Relaxed surfaces of IrCuNi6 (Fm-3m)

Miller indices refer to the conventional cell with roughly a = 7.1 Å. A slab's termination, or an adsorbate's site, needn't be the most stable one. Unless it was free, the lattice is the bulk crystal's, which may come from another functional.

A (111) slab (3 Cu, 3 Ir and 18 Ni atoms, net moment 15.5 μB), relaxed in r2SCAN with the first 8 atoms held:
24
Lattice="5.0258 0 0 -2.5129 4.3524 0 0 0 24.5788" pbc="T T F"
Ni 1.256 0.725 11.264
Ni 3.769 0.725 11.264
Ir 0 2.902 11.264
Ni 2.513 2.902 11.264
Cu 0 0 13.315
Ni 2.513 0 13.315
Ni -1.256 2.176 13.315
Ni 1.256 2.176 13.315
Ir 0 0 7.184
Ni -1.248 2.181 7.189
Ni 1.248 2.181 7.189
Ni 0 4.342 7.189
Ni 0 1.451 9.206
Cu 2.513 1.451 9.225
Ni -1.256 3.627 9.206
Ni 1.256 3.627 9.206
Ni 0 1.455 15.362
Ir 2.513 1.451 15.375
Ni -1.253 3.625 15.362
Ni 1.253 3.625 15.362
Ni 1.238 0.715 17.375
Ni 3.788 0.715 17.375
Cu 0 2.902 17.446
Ni 2.513 2.923 17.375

A (331) slab (7 Cu, 7 Ir and 42 Ni atoms, net moment 36.9 μB), relaxed in r2SCAN with the first 24 atoms held:
56
Lattice="5.0258 0 0 2.5129 10.9534 0 0 0 24.9187" pbc="T T F"
Ni 2.513 4.612 10.421
Cu 5.026 4.612 10.421
Ni 3.769 10.089 10.421
Ni 6.282 10.089 10.421
Ni 2.513 1.153 11.236
Ir 5.026 1.153 11.236
Ni 3.769 6.63 11.236
Ni 6.282 6.63 11.236
Ni 1.256 3.171 12.052
Ni 3.769 3.171 12.052
Cu 2.513 8.647 12.052
Ni 5.026 8.647 12.052
Ir 2.513 5.188 12.867
Ni 5.026 5.188 12.867
Ni 3.769 10.665 12.867
Ni 6.282 10.665 12.867
Cu 2.513 1.729 13.682
Ni 5.026 1.729 13.682
Ni 3.769 7.206 13.682
Ni 6.282 7.206 13.682
Ni 1.256 3.747 14.498
Ni 3.769 3.747 14.498
Ni 2.513 9.224 14.498
Ir 5.026 9.224 14.498
Cu 2.513 7.501 7.241
Ni 1.229 2.026 7.301
Ni 3.797 2.026 7.301
Ni 5.026 7.533 7.251
Ir 2.513 4.018 8.011
Ni 5.026 4.017 7.958
Ni 3.743 9.511 7.993
Ni 6.309 9.511 7.993
Cu 2.513 0.513 8.731
Ni 5.026 0.529 8.77
Ni 3.775 6.018 8.758
Ni 6.277 6.018 8.758
Ni 1.262 2.574 9.602
Ni 3.764 2.574 9.602
Ni 2.513 8.054 9.624
Ir 5.026 8.069 9.582
Ni 1.247 0.29 15.312
Ni 3.779 0.29 15.312
Ni 2.513 5.765 15.323
Cu 5.026 5.777 15.265
Ir 5.026 2.346 16.188
Ni 2.513 2.372 16.172
Ni 3.78 7.8 16.156
Ni 6.272 7.8 16.156
Ni 1.256 4.372 16.919
Ni 3.769 4.372 16.919
Ni 5.026 9.81 16.91
Cu 2.513 9.736 17.021
Ni 1.275 0.804 17.602
Ni 3.751 0.804 17.602
Ni 5.026 6.339 17.647
Ir 2.513 6.356 17.683

A (100) slab (3 Cu, 3 Ir and 18 Ni atoms, net moment 15.8 μB), relaxed in r2SCAN with the first 8 atoms held:
24
Lattice="5.0258 0 0 0 5.0258 0 0 0 23.2044" pbc="T T F"
Ni 1.256 1.256 10.714
Ni 3.769 1.256 10.714
Ni 1.256 3.769 10.714
Ni 3.769 3.769 10.714
Cu 0 0 12.491
Ni 2.513 0 12.491
Ni 0 2.513 12.491
Ir 2.513 2.513 12.491
Ni 1.292 1.292 7.232
Ni 3.734 1.292 7.232
Ni 1.292 3.734 7.232
Ni 3.734 3.734 7.232
Ir 0 0 8.886
Ni 2.513 0 8.927
Ni 0 2.513 8.927
Cu 2.513 2.513 8.974
Ni 1.256 1.256 14.283
Ni 3.77 1.256 14.283
Ni 1.256 3.77 14.283
Ni 3.77 3.77 14.283
Ni 2.513 0 15.948
Ni 0 2.513 15.948
Ir 0 0 16.034
Cu 2.513 2.513 16.055

A (110) slab (5 Cu, 5 Ir and 30 Ni atoms, net moment 26.1 μB), relaxed in r2SCAN:
40
Lattice="5.0258 0 0 0 7.1075 0 0 0 26.8844" pbc="T T F"
Ni 1.244 1.776 7.341
Ni 3.781 1.776 7.341
Cu 2.513 7.012 8.342
Ni 0 0.012 8.448
Ni 0 3.584 8.41
Ir 2.513 3.569 8.457
Ni 1.249 5.341 9.638
Ni 3.776 5.341 9.638
Ni 1.267 1.776 9.671
Ni 3.758 1.776 9.671
Cu 0 3.565 10.932
Ni 2.513 3.574 10.931
Ir 0 7.101 10.935
Ni 2.513 7.101 10.918
Ni 1.255 1.775 12.183
Ni 3.77 1.775 12.183
Ni 1.258 5.333 12.194
Ni 3.768 5.333 12.194
Ni 0 0.012 13.442
Cu 2.513 0.008 13.442
Ni 0 3.537 13.442
Ir 2.513 3.552 13.442
Ni 1.255 1.775 14.701
Ni 3.77 1.775 14.701
Ni 1.258 5.333 14.69
Ni 3.768 5.333 14.69
Ir 0 7.101 15.95
Cu 0 3.565 15.953
Ni 2.513 3.574 15.953
Ni 2.513 7.101 15.966
Ni 1.267 1.776 17.214
Ni 3.758 1.776 17.214
Ni 1.249 5.341 17.246
Ni 3.776 5.341 17.246
Ni 0 0.012 18.437
Ir 2.513 3.569 18.427
Ni 0 3.584 18.474
Cu 2.513 7.012 18.542
Ni 1.244 1.776 19.543
Ni 3.781 1.776 19.543
